Relaxed structures: Im-3m W(111) on Pm-3m TiTc(111)

1 cell of W(111) on 1 of TiTc(111), with [1-10] along [10-1]; the film is strained by −2.2% and −2.2% in the plane and +2.1% along its normal. The learned potential PET-MAD placed the film on the substrate, for up to three pairs of terminations. DFT then relaxed up to 6 Å on each side of the interface, with the rest of the substrate held and the rest of the film rigid, and the same atoms of each slab alone.

The interface (7 Tc, 7 Ti and 13 W atoms), relaxed in r2SCAN+rVV10:
27
Lattice="4.3672 0 0 -2.1836 3.7821 0 0 0 38.4" pbc="T T F"
Ti 0.004 2.51 7.595
Tc 2.186 1.253 8.395
Ti -2.181 3.78 9.194
Tc 0.001 2.52 10.063
Ti 2.184 1.26 10.99
Tc -2.183 3.781 11.85
Ti 0 2.521 12.731
Tc 2.184 1.261 13.622
Ti -2.17 3.775 14.499
Tc 0.014 2.514 15.403
Ti 2.2 1.252 16.257
Tc -2.169 3.775 17.23
Ti 0.015 2.514 18.002
Tc 2.198 1.254 19.037
W -2.177 3.78 19.826
W 0.007 2.519 20.837
W 2.181 1.264 21.721
W -0.001 0.003 22.669
W -0.009 2.528 23.587
W 2.176 1.267 24.522
W 4.353 0.01 25.459
W -0.013 2.53 26.392
W 2.172 1.269 27.325
W 4.357 0.008 28.261
W -0.01 2.527 29.222
W 2.175 1.267 30.056
W 4.358 0.007 30.812

The slab of Pm-3m TiTc(111) alone (7 Tc and 7 Ti atoms), relaxed in r2SCAN+rVV10:
14
Lattice="4.3672 0 0 -2.1836 3.7821 0 0 0 25.6" pbc="T T F"
Ti 0.004 2.51 7.27
Tc 2.186 1.253 8.07
Ti -2.181 3.78 8.868
Tc 0.001 2.52 9.738
Ti 2.184 1.26 10.664
Tc -2.183 3.781 11.525
Ti 0 2.521 12.405
Tc 2.184 1.261 13.297
Ti -2.18 3.78 14.17
Tc -0.006 2.525 15.088
Ti 2.182 1.263 15.921
Tc 0 0.001 17.009
Ti -0.005 2.524 17.65
Tc 2.176 1.261 18.308

The strained slab of Im-3m W(111) alone (13 W atoms), relaxed in r2SCAN+rVV10:
13
Lattice="4.3672 0 0 -2.1836 3.7821 0 0 0 24" pbc="T T F"
W 4.361 0.009 6.646
W 0.004 2.525 7.409
W 2.195 1.26 8.183
W 0.005 0.003 9.195
W 0.006 2.523 10.108
W 2.191 1.262 11.055
W 0.004 0.003 11.999
W 0.005 2.524 12.932
W 2.19 1.263 13.864
W 0.007 0.002 14.8
W 0.008 2.521 15.761
W 2.193 1.261 16.595
W 0.009 0.001 17.351

The interface (7 Tc, 7 Ti and 13 W atoms), relaxed in r2SCAN+rVV10:
27
Lattice="4.3672 0 0 -2.1836 3.7821 0 0 0 38.4" pbc="T T F"
Tc 2.179 1.252 7.634
Ti 2.184 3.775 8.302
Tc 0 2.518 8.974
Ti 2.184 1.259 10.05
Tc -2.183 3.781 10.883
Ti 0 2.521 11.772
Tc 2.184 1.261 12.667
Ti 0 0 13.558
Tc 0.007 2.519 14.431
Ti 2.202 1.253 15.328
Tc -2.16 3.772 16.22
Ti 0.023 2.513 17.089
Tc 2.21 1.251 18.06
Ti -2.156 3.772 18.848
W 0.031 2.511 19.897
W 2.208 1.254 20.731
W -2.157 3.774 21.717
W 0.017 2.519 22.617
W 2.199 1.259 23.566
W 0.012 0 24.483
W 0.006 2.525 25.431
W 2.191 1.264 26.364
W 0.008 0.003 27.296
W 0.009 2.524 28.233
W 2.194 1.261 29.194
W 0.012 0.001 30.027
W 0.011 2.523 30.783

The slab of Pm-3m TiTc(111) alone (7 Tc and 7 Ti atoms), relaxed in r2SCAN+rVV10:
14
Lattice="4.3672 0 0 -2.1836 3.7821 0 0 0 25.6" pbc="T T F"
Tc 2.179 1.252 7.27
Ti 2.184 3.775 7.939
Tc 0 2.518 8.611
Ti 2.184 1.259 9.687
Tc -2.183 3.781 10.52
Ti 0 2.521 11.408
Tc 2.184 1.261 12.303
Ti 0 0 13.194
Tc 0.009 2.517 14.078
Ti 2.198 1.253 14.963
Tc -2.167 3.773 15.882
Ti 0.024 2.508 16.717
Tc 2.21 1.246 17.567
Ti -2.149 3.763 18.328
